Relaxed point defects in GaAu3Al8 (I4/mmm)

Each is one defect in a periodic cell, named by the atoms that it adds and removes. Nearby atoms may have rearranged, and its site needn't be the most stable one. Unless it was free, the lattice is the bulk crystal's, which may come from another functional.

One interstitial H atom (Al32Au12Ga4H), relaxed in r2SCAN with the lattice free:
49
Lattice="-6.0067 6.0068 0 -6.0105 -0.0037 -12.0761 -24.0419 -0.0149 -24.1522" pbc="T T T"
Al -28.567 1.461 -31.689
Al -31.543 4.492 -31.734
Ga -27.045 2.984 -30.187
Au -30.058 5.977 -30.196
Al -25.53 1.47 -28.666
Al -28.558 4.499 -28.666
Au -24.043 2.983 -27.165
Au -27.045 5.985 -27.165
Al -22.413 1.609 -25.801
Al -25.575 1.484 -25.691
Al -28.544 4.453 -25.691
Al -25.558 4.47 -25.671
H -22.882 1.14 -24.156
Al -19.517 1.496 -22.632
Al -25.558 4.47 -22.641
Al -22.525 4.504 -22.632
Al -22.413 1.609 -22.512
Au -24.043 2.983 -21.147
Au -18.026 2.977 -21.114
Au -27.045 5.985 -21.147
Au -21.045 5.996 -21.114
Al -19.528 1.465 -19.641
Al -16.544 1.471 -19.633
Al -22.556 4.494 -19.641
Al -19.526 4.496 -19.629
Au -18.037 5.984 -18.116
Al -16.546 1.468 -16.623
Al -13.517 1.469 -16.595
Al -19.522 4.5 -16.579
Al -16.546 4.497 -16.595
Al -13.536 4.479 -13.699
Al -13.507 1.5 -13.604
Al -10.502 1.505 -13.619
Al -16.515 4.508 -13.604
Ga -12.015 -0.007 -12.08
Au -9.022 2.986 -12.08
Au -14.942 3.073 -12.08
Ga -12.099 5.916 -12.08
Al -10.502 1.505 -10.541
Al -7.544 1.496 -10.545
Al -13.536 4.479 -10.461
Al -10.512 4.464 -10.545
Al -7.498 1.481 -7.571
Al -10.526 4.51 -7.571
Ga -9.013 2.995 -6.049
Al -4.523 1.478 -4.527
Al -7.505 4.503 -4.532
Au -6.005 2.984 -3.047
Au -9.024 6.003 -3.047
